Relaxed structures: BaBi2F12

Sheets with different numbers of (001) layers were taken from layered BaBi2F12, stacked as in the bulk. Indices refer to the conventional cell of the ordered crystal (P-1). Each sheet stands free in vacuum, and its atoms and in-plane lattice relaxed.

BaBi2F12 (P-1), relaxed in r2SCAN+D4:
{"group": "P-1", "cell": {"a": 4.999, "b": 5.011, "c": 9.078, "alpha": 102.06, "beta": 91.41, "gamma": 97.09}, "sites": [["Ba", "1a", 0, 0, 0], ["Bi", "2i", 0.4061, 0.3088, 0.7147], ["F", "2i", 0.1171, 0.4612, 0.8541], ["F", "2i", 0.1678, 0.9516, 0.7079], ["F", "2i", 0.237, 0.407, 0.5397], ["F", "2i", 0.2966, 0.8632, 0.3894], ["F", "2i", 0.367, 0.3238, 0.2159], ["F", "2i", 0.4539, 0.784, 0.0895]]}

A sheet of BaBi2F12 (P-1), 1 layer, relaxed in r2SCAN+D3(BJ):
15
Lattice="4.9772 0.0024 0 -0.6081 4.9407 0 0 0 21.2908" pbc="T T F"
F 2.725 1.396 6.529
F 1 3.643 7.159
F 0.197 0.958 8.04
Bi 1.831 2.133 8.106
F 3.406 3.228 8.708
F 2.507 0.634 9.342
F 0.919 2.734 9.851
Ba 0 0 10.645
F 3.451 2.209 11.44
F 1.862 4.309 11.949
F 0.963 1.715 12.583
Bi 2.538 2.81 13.185
F 4.172 3.985 13.251
F 3.369 1.3 14.131
F 1.644 3.547 14.762

A sheet of BaBi2F12 (P-1), 1 layer, relaxed in rVV10:
15
Lattice="5.0118 -0.0011 0 -0.6159 4.9736 0 0 0 21.2908" pbc="T T F"
F 2.762 1.388 6.462
F 1.004 3.683 7.094
F 0.18 0.944 8.007
Bi 1.848 2.146 8.07
F 3.46 3.262 8.679
F 2.531 0.613 9.341
F 0.916 2.753 9.858
Ba 0 0 10.645
F 3.48 2.219 11.432
F 1.865 4.359 11.95
F 0.936 1.71 12.612
Bi 2.548 2.827 13.221
F 4.216 4.029 13.283
F 3.392 1.29 14.196
F 1.634 3.585 14.829

A sheet of BaBi2F12 (P-1), 1 layer, relaxed in r2SCAN+D4:
15
Lattice="4.9814 0.0038 0 -0.6073 4.9449 0 0 0 21.2908" pbc="T T F"
F 2.728 1.399 6.531
F 1.002 3.646 7.161
F 0.199 0.961 8.042
Bi 1.833 2.137 8.108
F 3.408 3.232 8.71
F 2.509 0.637 9.344
F 0.919 2.738 9.852
Ba 0 0 10.645
F 3.455 2.211 11.439
F 1.865 4.311 11.947
F 0.967 1.716 12.581
Bi 2.541 2.812 13.183
F 4.175 3.988 13.248
F 3.372 1.302 14.129
F 1.646 3.55 14.76

A sheet of BaBi2F12 (P-1), 2 layers, relaxed in r2SCAN+D3(BJ):
30
Lattice="4.9924 -0.0004 0 -0.6128 4.9463 0 0 0 30.2377" pbc="T T F"
F 2.738 1.384 6.568
F 1.01 3.63 7.197
F 0.206 0.943 8.074
Bi 1.839 2.119 8.144
F 3.414 3.214 8.748
F 2.516 0.621 9.379
F 0.92 2.72 9.885
Ba -0.609 4.931 10.678
F 3.463 2.191 11.476
F 1.87 4.294 11.975
F 0.975 1.705 12.601
Bi 2.545 2.798 13.215
F 4.176 3.975 13.27
F 3.392 1.277 14.142
F 1.617 3.563 14.763
F 0.863 0.924 15.475
F 4.082 3.209 16.095
F 3.297 0.512 16.967
Bi -0.064 1.689 17.023
F 1.506 2.782 17.636
F 0.611 0.193 18.263
F 4.01 2.295 18.762
Ba 2.478 4.503 19.56
F 1.561 1.768 20.353
F -0.035 3.867 20.859
F 4.059 1.272 21.49
Bi 0.642 2.368 22.094
F 2.275 3.544 22.164
F 1.471 0.857 23.041
F -0.257 3.104 23.67

A sheet of BaBi2F12 (P-1), 2 layers, relaxed in rVV10:
30
Lattice="5.0258 0.0026 0 -0.614 4.9799 0 0 0 30.2377" pbc="T T F"
F 2.773 1.37 6.459
F 1.003 3.665 7.082
F 0.184 0.927 7.997
Bi 1.852 2.132 8.061
F 3.461 3.252 8.67
F 2.534 0.601 9.333
F 0.914 2.741 9.845
Ba 4.41 4.965 10.63
F 3.492 2.205 11.416
F 1.874 4.348 11.932
F 0.951 1.703 12.581
Bi 2.558 2.815 13.202
F 4.225 4.018 13.252
F 3.425 1.263 14.148
F 1.614 3.603 14.782
F 0.886 0.917 15.455
F 4.101 3.259 16.089
F 3.301 0.504 16.985
Bi -0.058 1.704 17.036
F 1.549 2.817 17.657
F 0.626 0.172 18.306
F 4.034 2.317 18.821
Ba 2.502 4.537 19.607
F 1.586 1.778 20.392
F -0.034 3.918 20.905
F 4.065 1.27 21.567
Bi 0.649 2.387 22.177
F 2.316 3.592 22.241
F 1.497 0.854 23.156
F -0.273 3.149 23.779

A sheet of BaBi2F12 (P-1), 2 layers, relaxed in r2SCAN+D4:
30
Lattice="4.9973 0.0013 0 -0.6117 4.9519 0 0 0 30.2377" pbc="T T F"
F 2.74 1.386 6.57
F 1.011 3.634 7.196
F 0.208 0.947 8.075
Bi 1.841 2.125 8.144
F 3.415 3.221 8.748
F 2.517 0.626 9.38
F 0.92 2.727 9.883
Ba -0.61 4.938 10.675
F 3.468 2.195 11.473
F 1.873 4.298 11.972
F 0.979 1.708 12.597
Bi 2.549 2.802 13.211
F 4.179 3.98 13.267
F 3.395 1.282 14.14
F 1.62 3.566 14.76
F 0.864 0.927 15.478
F 4.087 3.212 16.098
F 3.303 0.515 16.97
Bi -0.064 1.691 17.026
F 1.505 2.785 17.64
F 0.612 0.195 18.266
F 4.014 2.3 18.764
Ba 2.483 4.507 19.562
F 1.565 1.766 20.354
F -0.032 3.867 20.858
F 4.067 1.274 21.49
Bi 0.644 2.369 22.094
F 2.277 3.546 22.163
F 1.474 0.859 23.042
F -0.255 3.107 23.668
